Relaxed surfaces of NScHf2 (R-3m)

Miller indices refer to the conventional cell with roughly a = 3.2 Å, c = 161.5 Å. A slab's termination, or an adsorbate's site, needn't be the most stable one. Unless it was free, the lattice is the bulk crystal's, which may come from another functional.

A (0001) slab (14 Hf, 7 N and 7 Sc atoms), relaxed in r2SCAN with the first 24 atoms held:
28
Lattice="3.1913 0 0 -1.5957 2.7638 0 0 0 66.1387" pbc="T T F"
Hf 0 0 12.623
Hf 0 1.843 15.161
Hf 0 0 17.681
Hf 0 1.843 20.204
Hf 0 0 22.744
Hf 0 1.843 25.305
N 1.596 0.921 26.585
Sc 0 0 27.935
N 0 1.843 29.198
Sc 1.596 0.921 30.509
N 0 0 31.795
Sc 0 1.843 33.096
N 1.596 0.921 34.39
Sc 0 0 35.685
N 0 1.843 36.985
Sc 1.596 0.921 38.272
N 0 0 39.582
Sc 0 1.843 40.846
N 1.596 0.921 42.196
Hf 0 0 43.476
Hf 0 1.843 46.037
Hf 0 0 48.577
Hf 0 1.843 51.099
Hf 0 0 53.62
Sc 0 0 7.6
Hf 0 1.843 10.109
Hf 0 1.843 56.224
Hf 0 0 58.595

A (0001) slab (56 Hf, 28 N and 28 Sc atoms), relaxed in r2SCAN:
112
Lattice="3.1913 0 0 0 11.055 0 0 0 68.7806" pbc="T T F"
Sc 0 10.907 7.649
Sc 1.596 8.165 7.741
Hf 0 1.841 10.147
Hf 1.596 4.627 10.078
Hf 1.596 10.166 10.104
Hf 0 7.401 10.24
Hf 1.596 2.778 12.539
Hf 0 5.518 12.543
Hf 0 0.017 12.622
Hf 1.596 8.321 12.677
Hf 0 1.863 15.163
Hf 1.596 4.615 15.158
Hf 0 7.368 15.171
Hf 1.596 10.152 15.157
Hf 0 0.014 17.679
Hf 1.596 2.774 17.664
Hf 0 5.534 17.665
Hf 1.596 8.3 17.687
Hf 0 1.852 20.207
Hf 1.596 4.614 20.204
Hf 0 7.376 20.204
Hf 1.596 10.143 20.204
Hf 0 0.006 22.744
Hf 1.596 2.77 22.742
Hf 0 5.533 22.742
Hf 1.596 8.298 22.744
Hf 0 1.847 25.305
Hf 1.596 4.61 25.304
Hf 0 7.374 25.304
Hf 1.596 10.138 25.305
N 1.596 0.924 26.584
N 0 3.688 26.584
N 1.596 6.451 26.584
N 0 9.215 26.584
Sc 0 0.002 27.934
Sc 1.596 2.766 27.934
Sc 0 5.53 27.934
Sc 1.596 8.293 27.934
N 0 1.844 29.198
N 1.596 4.608 29.198
N 0 7.372 29.198
N 1.596 10.135 29.198
Sc 1.596 0.922 30.508
Sc 0 3.686 30.508
Sc 1.596 6.45 30.508
Sc 0 9.214 30.508
N 0 0.001 31.795
N 1.596 2.765 31.795
N 0 5.528 31.795
N 1.596 8.292 31.795
Sc 0 1.843 33.095
Sc 1.596 4.607 33.095
Sc 0 7.37 33.095
Sc 1.596 10.134 33.095
N 1.596 0.921 34.39
N 0 3.685 34.39
N 1.596 6.449 34.39
N 0 9.213 34.39
Sc 0 0 35.685
Sc 1.596 2.763 35.685
Sc 0 5.527 35.685
Sc 1.596 8.291 35.685
N 0 1.842 36.986
N 1.596 4.605 36.986
N 0 7.369 36.986
N 1.596 10.133 36.986
Sc 1.596 0.92 38.272
Sc 0 3.684 38.272
Sc 1.596 6.448 38.272
Sc 0 9.211 38.272
N 1.596 2.762 39.583
N 0 5.526 39.583
N 1.596 8.29 39.583
N 0 11.053 39.583
Sc 0 1.84 40.846
Sc 1.596 4.604 40.847
Sc 0 7.368 40.847
Sc 1.596 10.132 40.847
N 1.596 0.918 42.196
N 0 3.682 42.197
N 1.596 6.446 42.197
N 0 9.21 42.197
Hf 1.596 2.76 43.475
Hf 0 5.524 43.477
Hf 1.596 8.287 43.477
Hf 0 11.051 43.476
Hf 0 1.836 46.037
Hf 1.596 4.6 46.037
Hf 0 7.365 46.039
Hf 1.596 10.128 46.039
Hf 1.596 2.755 48.577
Hf 0 5.521 48.577
Hf 1.596 8.284 48.577
Hf 0 11.046 48.574
Hf 0 1.829 51.101
Hf 1.596 4.597 51.094
Hf 0 7.364 51.115
Hf 1.596 10.124 51.117
Hf 1.596 2.746 53.624
Hf 0 5.53 53.61
Hf 1.596 8.282 53.623
Hf 0 11.034 53.618
Hf 1.596 4.577 56.103
Hf 0 1.826 56.158
Hf 0 7.38 56.238
Hf 1.596 10.12 56.241
Hf 0 5.496 58.541
Hf 0 0.002 58.634
Hf 1.596 2.732 58.677
Hf 1.596 8.27 58.703
Sc 1.596 4.733 61.04
Sc 0 1.99 61.132
